Relaxed structures from a DFT study of cyclo[CH2CH2CH2CHCHCH] adsorbed on Cu(111)

They can include metastable forms and reference structures, such as a clean host or a free molecule. Learned potentials proposed many of the starting structures, and made any amorphous part.

A slab (C6Cu64H9), relaxed in rev-vdW-DF2 with the first 32 atoms held:
79
Lattice="10.2041 0 0 -5.102 8.837 0 0 0 25" pbc="T T F"
Cu 1.276 0.736 6
Cu 3.826 0.736 6
Cu 6.378 0.736 6
Cu 8.929 0.736 6
Cu 0 2.946 6
Cu 2.551 2.946 6
Cu 5.102 2.946 6
Cu 7.653 2.946 6
Cu -1.276 5.155 6
Cu 1.275 5.155 6
Cu 3.826 5.155 6
Cu 6.378 5.155 6
Cu -2.551 7.364 6
Cu 0 7.364 6
Cu 2.551 7.364 6
Cu 5.102 7.364 6
Cu 0 0 8.083
Cu 2.551 0 8.083
Cu 5.102 0 8.083
Cu 7.653 0 8.083
Cu -1.276 2.209 8.083
Cu 1.275 2.209 8.083
Cu 3.826 2.209 8.083
Cu 6.378 2.209 8.083
Cu -2.551 4.418 8.083
Cu 0 4.418 8.083
Cu 2.551 4.418 8.083
Cu 5.102 4.418 8.083
Cu -3.827 6.628 8.083
Cu -1.276 6.628 8.083
Cu 1.276 6.628 8.083
Cu 3.826 6.628 8.083
Cu -0.031 1.497 10.14
Cu 2.518 1.491 10.129
Cu 5.067 1.497 10.139
Cu 7.619 1.492 10.146
Cu -1.308 3.705 10.142
Cu 6.346 3.705 10.139
Cu -2.583 5.912 10.144
Cu -3.86 8.116 10.133
Cu -1.312 8.119 10.13
Cu 1.244 8.115 10.138
Cu 3.793 8.114 10.142
Cu 1.242 3.727 10.179
Cu 3.793 3.729 10.176
Cu -0.008 5.902 10.17
Cu 2.515 5.887 10.217
Cu 5.048 5.905 10.167
Cu 1.232 0.755 12.193
Cu 3.789 0.754 12.194
Cu 6.332 0.774 12.208
Cu 8.89 0.773 12.208
Cu 2.514 2.933 12.15
Cu -0.06 2.96 12.191
Cu 5.082 2.962 12.188
Cu 7.613 2.969 12.212
Cu -1.334 5.178 12.202
Cu 6.357 5.179 12.202
Cu -2.593 7.393 12.202
Cu -0.063 7.415 12.169
Cu 2.508 7.439 12.169
Cu 5.08 7.413 12.178
Cu 1.189 5.168 12.389
Cu 3.84 5.175 12.384
H 2.583 2.688 14.155
H 2.367 7.046 14.242
C 2.416 5.948 14.367
C 1.196 5.249 14.541
C 3.705 5.356 14.507
H 0.309 5.869 14.709
H 4.523 6.063 14.681
H 0.389 3.284 15.003
H 4.695 3.5 15.057
C 2.551 3.181 15.157
C 1.229 3.935 15.298
C 3.785 4.068 15.309
H 2.59 2.344 15.872
H 1.065 4.174 16.368
H 3.889 4.356 16.375

A slab (C6Cu64H9), relaxed in rev-vdW-DF2 with the first 32 atoms held:
79
Lattice="10.2041 0 0 -5.102 8.837 0 0 0 25" pbc="T T F"
Cu 1.276 0.736 6
Cu 3.826 0.736 6
Cu 6.378 0.736 6
Cu 8.929 0.736 6
Cu 0 2.946 6
Cu 2.551 2.946 6
Cu 5.102 2.946 6
Cu 7.653 2.946 6
Cu -1.276 5.155 6
Cu 1.275 5.155 6
Cu 3.826 5.155 6
Cu 6.378 5.155 6
Cu -2.551 7.364 6
Cu 0 7.364 6
Cu 2.551 7.364 6
Cu 5.102 7.364 6
Cu 0 0 8.083
Cu 2.551 0 8.083
Cu 5.102 0 8.083
Cu 7.653 0 8.083
Cu -1.276 2.209 8.083
Cu 1.275 2.209 8.083
Cu 3.826 2.209 8.083
Cu 6.378 2.209 8.083
Cu -2.551 4.418 8.083
Cu 0 4.418 8.083
Cu 2.551 4.418 8.083
Cu 5.102 4.418 8.083
Cu -3.827 6.628 8.083
Cu -1.276 6.628 8.083
Cu 1.276 6.628 8.083
Cu 3.826 6.628 8.083
Cu -0.03 1.495 10.14
Cu 2.518 1.487 10.128
Cu 5.067 1.495 10.139
Cu 7.62 1.492 10.145
Cu -1.307 3.705 10.143
Cu 6.347 3.705 10.139
Cu -2.583 5.913 10.143
Cu -3.861 8.116 10.135
Cu -1.312 8.117 10.131
Cu 1.245 8.115 10.139
Cu 3.793 8.113 10.143
Cu 1.241 3.73 10.177
Cu 3.795 3.727 10.169
Cu -0.011 5.905 10.166
Cu 2.515 5.889 10.216
Cu 5.048 5.905 10.168
Cu 2.512 2.925 12.145
Cu 1.236 0.755 12.201
Cu 3.786 0.755 12.198
Cu 6.334 0.771 12.209
Cu 8.892 0.772 12.208
Cu -0.054 2.956 12.187
Cu 5.085 2.957 12.181
Cu 7.615 2.968 12.211
Cu -1.336 5.178 12.199
Cu 6.356 5.178 12.202
Cu -2.594 7.393 12.204
Cu -0.063 7.421 12.17
Cu 2.513 7.441 12.173
Cu 5.079 7.412 12.184
Cu 1.178 5.188 12.368
Cu 3.839 5.171 12.363
H 3.44 2.961 14.334
H 2.444 6.967 14.303
C 2.385 5.867 14.372
H 0.838 3.094 14.519
C 3.609 5.146 14.484
C 1.105 5.279 14.513
H 0.284 5.981 14.689
H 4.478 5.75 14.763
C 3.52 3.756 15.107
C 1.009 3.93 15.223
H 4.452 3.537 15.651
H 0.128 3.943 15.886
C 2.289 3.639 16.016
H 2.239 2.632 16.456
H 2.379 4.361 16.847

A slab (C6Cu64H9), relaxed in rev-vdW-DF2 with the first 32 atoms held:
79
Lattice="10.2041 0 0 -5.102 8.837 0 0 0 25" pbc="T T F"
Cu 1.276 0.736 6
Cu 3.826 0.736 6
Cu 6.378 0.736 6
Cu 8.929 0.736 6
Cu 0 2.946 6
Cu 2.551 2.946 6
Cu 5.102 2.946 6
Cu 7.653 2.946 6
Cu -1.276 5.155 6
Cu 1.275 5.155 6
Cu 3.826 5.155 6
Cu 6.378 5.155 6
Cu -2.551 7.364 6
Cu 0 7.364 6
Cu 2.551 7.364 6
Cu 5.102 7.364 6
Cu 0 0 8.083
Cu 2.551 0 8.083
Cu 5.102 0 8.083
Cu 7.653 0 8.083
Cu -1.276 2.209 8.083
Cu 1.275 2.209 8.083
Cu 3.826 2.209 8.083
Cu 6.378 2.209 8.083
Cu -2.551 4.418 8.083
Cu 0 4.418 8.083
Cu 2.551 4.418 8.083
Cu 5.102 4.418 8.083
Cu -3.827 6.628 8.083
Cu -1.276 6.628 8.083
Cu 1.276 6.628 8.083
Cu 3.826 6.628 8.083
Cu 5.066 1.494 10.139
Cu 7.623 1.489 10.14
Cu -1.311 3.698 10.134
Cu 1.249 3.701 10.14
Cu 3.796 3.699 10.141
Cu 6.34 3.702 10.136
Cu -2.589 5.91 10.133
Cu -0.032 5.911 10.144
Cu 2.523 5.909 10.143
Cu -1.309 8.122 10.134
Cu 1.246 8.122 10.138
Cu -0.017 1.483 10.166
Cu 2.496 1.481 10.175
Cu 5.067 5.935 10.171
Cu -3.884 8.138 10.226
Cu 3.812 8.111 10.169
Cu 3.807 0.759 12.187
Cu 6.333 0.76 12.204
Cu 8.861 0.776 12.17
Cu -0.045 3.01 12.172
Cu 2.522 2.99 12.204
Cu 5.066 2.965 12.209
Cu 7.609 2.973 12.2
Cu -1.309 5.172 12.202
Cu 1.236 5.182 12.209
Cu 3.777 5.16 12.203
Cu 6.344 5.155 12.182
Cu -2.541 7.362 12.161
Cu -0.029 7.386 12.206
Cu 2.484 7.375 12.182
Cu 1.264 0.817 12.367
Cu 5.048 7.336 12.359
H 9.242 0.627 14.29
C 0.017 0.12 14.368
H -3.115 6.556 14.381
H 3.183 0.038 14.538
C 1.17 0.927 14.513
C 5.124 7.537 14.477
H 0.982 1.992 14.681
H 4.157 7.091 14.733
C -3.851 6.91 15.132
C 2.374 0.327 15.236
H 6.05 6.009 15.688
H 2.812 1.096 15.893
C -3.137 7.922 16.039
H -2.249 7.459 16.496
H -3.815 8.221 16.858
